Relaxed structures: P4mm BaTiO3(110) on I4/mmm Bi2O2Se(103)

3 cells of BaTiO3(110) on 2 of Bi2O2Se(103), with [001] along [010]; the film is strained by +0.1% and −3.8% in the plane and +1.6% along its normal. The learned potential PET-MAD placed the film on the substrate, for up to three pairs of terminations. DFT then relaxed up to 6 Å on each side of the interface, with the rest of the substrate held and the rest of the film rigid, and the same atoms of each slab alone.

The interface (21 Ba, 32 Bi, 95 O, 16 Se and 21 Ti atoms), relaxed in r2SCAN+rVV10:
185
Lattice="3.8845 0 0 0 16.8887 0 0 0 56" pbc="T T F"
O 1.914 6.685 6.87
O 3.856 15.13 6.87
Bi 1.919 4.446 7.399
Bi 3.861 12.89 7.399
Se 3.872 1.992 7.664
Bi 3.804 7.522 7.703
Se 1.93 10.436 7.664
Bi 1.862 15.966 7.703
O 3.864 5.377 8.208
O 1.922 13.822 8.208
O 1.933 4.138 9.594
O 3.875 12.583 9.594
Bi 1.938 1.848 9.997
Bi 3.88 10.293 9.997
Se 1.968 7.634 10.227
Se 0.026 16.078 10.227
Bi 3.873 4.982 10.547
Bi 1.931 13.427 10.547
O 3.877 2.798 11.015
O 1.934 11.242 11.015
O 1.942 1.405 12.379
O 0 9.85 12.379
Bi 0 7.597 12.914
Bi 1.942 16.041 12.914
Se 1.942 4.957 13.082
Se 0 13.402 13.082
Bi 0 2.318 13.249
Bi 1.942 10.763 13.249
O 0 0.065 13.785
O 1.942 8.509 13.785
O 0 7.169 15.19
O 1.942 15.614 15.19
Bi 0 4.916 15.726
Bi 1.942 13.361 15.726
Se 1.942 2.277 15.893
Se 0 10.721 15.893
Bi 1.942 8.082 16.061
Bi 0 16.527 16.061
O 1.942 5.829 16.596
O 0 14.274 16.596
O 0 4.489 18.002
O 1.942 12.933 18.002
Bi 0 2.236 18.538
Bi 1.942 10.68 18.538
Se 0 8.041 18.705
Se 1.942 16.485 18.705
Bi 1.942 5.402 18.872
Bi 0 13.846 18.872
O 1.942 3.149 19.408
O 0 11.593 19.408
O 0 1.809 20.814
O 1.942 10.253 20.814
Bi 1.942 8 21.349
Bi 0 16.444 21.349
Se 0 5.361 21.516
Se 1.942 13.805 21.516
Bi 1.942 2.721 21.684
Bi 0 11.166 21.684
O 1.942 0.469 22.219
O 0 8.913 22.219
O 1.957 7.608 23.641
O 3.87 16.011 23.65
Se 3.874 2.531 24.27
Bi 1.973 5.337 24.325
Se 1.941 11.083 24.337
Bi 3.835 13.783 24.274
Bi 1.918 0.129 24.414
Bi 0.014 8.588 24.431
O 0.023 6.291 24.994
O 1.908 14.699 25.13
O 2.042 4.833 26.546
O 3.817 13.459 26.553
Bi 3.656 2.789 27.237
Bi 3.818 6.193 27.321
Bi 3.776 11.2 27.342
Se 1.996 8.331 27.423
Bi 1.924 14.302 27.417
Se 1.78 0.82 27.498
O 1.857 12.194 27.877
O 3.683 14.285 29.349
O 3.679 2.822 29.482
O 3.749 10.972 29.468
O 3.672 5.675 29.567
Ba 1.756 12.576 30.592
Ti 3.686 4.224 30.693
Ba 1.74 1.462 30.791
Ba 1.75 6.988 30.811
O 1.745 15.599 30.774
O 1.775 9.732 30.904
Ti 3.695 15.288 30.879
O 1.737 4.218 30.954
Ti 3.672 9.924 31.015
O 3.685 0.013 32.185
O 3.708 8.391 32.177
O 3.696 14.022 32.166
O 3.684 2.734 32.303
O 3.686 5.642 32.319
O 3.7 11.251 32.251
Ti 3.682 1.348 33.598
O 1.761 12.669 33.635
O 1.745 1.363 33.695
Ba 1.741 4.152 33.667
Ti 3.687 6.886 33.661
O 1.752 7.06 33.697
Ba 1.742 9.761 33.716
Ba 1.742 15.495 33.674
Ti 3.661 12.609 33.751
O 3.69 2.812 35.149
O 3.694 5.654 35.098
O 3.692 8.495 35.138
O 3.695 11.292 35.052
O 3.694 14.034 35.094
O 3.692 16.824 35.086
Ba 1.736 1.347 36.538
Ti 3.658 4.084 36.534
O 1.763 4.253 36.539
Ba 1.736 6.976 36.538
Ti 3.658 9.714 36.534
O 1.763 9.882 36.539
Ba 1.736 12.606 36.538
Ti 3.658 15.343 36.534
O 1.763 15.512 36.539
O 3.695 2.842 37.928
O 3.695 8.471 37.928
O 3.695 14.101 37.928
O 3.696 0.023 38.007
O 3.696 5.653 38.007
O 3.696 11.283 38.007
Ti 3.658 1.269 39.391
O 1.763 1.438 39.396
Ba 1.736 4.162 39.394
Ti 3.658 6.899 39.391
O 1.763 7.067 39.396
Ba 1.736 9.791 39.394
Ti 3.658 12.528 39.391
O 1.763 12.697 39.396
Ba 1.736 15.421 39.394
O 3.695 0.027 40.785
O 3.695 5.657 40.785
O 3.695 11.286 40.785
O 3.696 2.838 40.863
O 3.696 8.468 40.863
O 3.696 14.097 40.863
Ti 3.658 4.084 42.248
Ti 3.658 9.714 42.248
Ti 3.658 15.343 42.248
Ba 1.736 1.347 42.251
O 1.763 4.253 42.253
Ba 1.736 6.976 42.251
O 1.763 9.882 42.253
Ba 1.736 12.606 42.251
O 1.763 15.512 42.253
O 3.695 2.842 43.642
O 3.695 8.471 43.642
O 3.695 14.101 43.642
O 3.696 0.023 43.72
O 3.696 5.653 43.72
O 3.696 11.283 43.72
O 1.757 1.423 45.102
Ti 3.667 1.432 45.114
Ba 1.74 4.223 45.076
O 1.757 7.053 45.102
Ti 3.667 7.061 45.114
Ba 1.74 9.853 45.076
O 1.757 12.683 45.102
Ti 3.667 12.691 45.114
Ba 1.74 15.482 45.076
O 3.69 5.61 46.487
O 3.69 11.24 46.487
O 3.69 16.869 46.487
O 3.696 2.711 46.565
O 3.696 8.341 46.565
O 3.696 13.97 46.565
Ti 3.686 4.447 47.888
Ti 3.686 10.077 47.888
Ti 3.686 15.707 47.888
O 1.753 4.07 48.001
O 1.753 9.699 48.001
O 1.753 15.329 48.001
Ba 1.748 1.438 48.097
Ba 1.748 7.068 48.097
Ba 1.748 12.697 48.097
O 3.694 0.018 49.151
O 3.694 5.647 49.151
O 3.694 11.277 49.151

The strained slab of P4mm BaTiO3(110) alone (21 Ba, 63 O and 21 Ti atoms), relaxed in r2SCAN+rVV10:
105
Lattice="3.8845 0 0 0 16.8887 0 0 0 33.6" pbc="T T F"
O 3.683 10.949 6.974
O 3.683 14.268 6.971
O 3.682 5.621 7.132
Ba 1.739 12.613 7.541
Ba 1.738 7.029 8.186
O 1.74 4.025 8.267
Ti 3.68 4.41 8.388
O 1.742 9.658 8.378
Ti 3.682 10.008 8.429
Ti 3.684 15.233 8.412
O 1.742 15.643 8.353
Ba 1.739 1.394 8.481
O 3.683 0.055 9.729
O 3.682 2.703 9.689
O 3.684 8.3 9.722
O 3.682 5.57 9.803
O 3.689 11.264 9.76
O 3.693 14.013 9.758
Ti 3.677 1.319 11.161
O 1.741 1.401 11.187
Ba 1.735 4.179 11.211
O 1.744 7.007 11.181
Ti 3.666 7.015 11.175
Ba 1.729 9.805 11.161
Ti 3.622 12.587 11.188
O 1.764 12.657 11.213
Ba 1.733 15.435 11.178
O 3.684 2.816 12.623
O 3.686 5.636 12.592
O 3.684 8.448 12.607
O 3.692 11.255 12.564
O 3.689 14.065 12.621
O 3.685 16.876 12.567
Ba 1.729 1.345 14.03
Ti 3.651 4.082 14.027
O 1.756 4.25 14.032
Ba 1.729 6.974 14.03
Ti 3.651 9.712 14.027
O 1.756 9.88 14.032
Ba 1.729 12.604 14.03
Ti 3.651 15.341 14.027
O 1.756 15.509 14.032
O 3.688 2.84 15.421
O 3.688 8.469 15.421
O 3.688 14.099 15.421
O 3.689 0.021 15.499
O 3.689 5.651 15.499
O 3.689 11.28 15.499
Ti 3.651 1.267 16.884
O 1.756 1.436 16.889
Ba 1.729 4.16 16.887
Ti 3.651 6.897 16.884
O 1.756 7.065 16.889
Ba 1.729 9.789 16.887
Ti 3.651 12.526 16.884
O 1.756 12.695 16.889
Ba 1.729 15.419 16.887
O 3.688 0.025 18.278
O 3.688 5.655 18.278
O 3.688 11.284 18.278
O 3.689 2.836 18.356
O 3.689 8.466 18.356
O 3.689 14.095 18.356
Ba 1.729 1.345 19.744
Ti 3.651 4.082 19.741
O 1.756 4.25 19.746
Ba 1.729 6.974 19.744
Ti 3.651 9.712 19.741
O 1.756 9.88 19.746
Ba 1.729 12.604 19.744
Ti 3.651 15.341 19.741
O 1.756 15.509 19.746
O 3.688 2.84 21.135
O 3.688 8.469 21.135
O 3.688 14.099 21.135
O 3.689 0.021 21.213
O 3.689 5.651 21.213
O 3.689 11.28 21.213
O 1.75 1.421 22.595
Ti 3.659 1.43 22.607
Ba 1.733 4.221 22.569
O 1.75 7.051 22.595
Ti 3.659 7.059 22.607
Ba 1.733 9.851 22.569
O 1.75 12.681 22.595
Ti 3.659 12.689 22.607
Ba 1.733 15.48 22.569
O 3.683 5.608 23.98
O 3.683 11.238 23.98
O 3.683 16.867 23.98
O 3.689 2.709 24.058
O 3.689 8.339 24.058
O 3.689 13.968 24.058
Ti 3.679 4.445 25.381
Ti 3.679 10.075 25.381
Ti 3.679 15.705 25.381
O 1.746 4.068 25.494
O 1.746 9.697 25.494
O 1.746 15.327 25.494
Ba 1.74 1.436 25.59
Ba 1.74 7.066 25.59
Ba 1.74 12.695 25.59
O 3.687 0.015 26.644
O 3.687 5.645 26.644
O 3.687 11.275 26.644
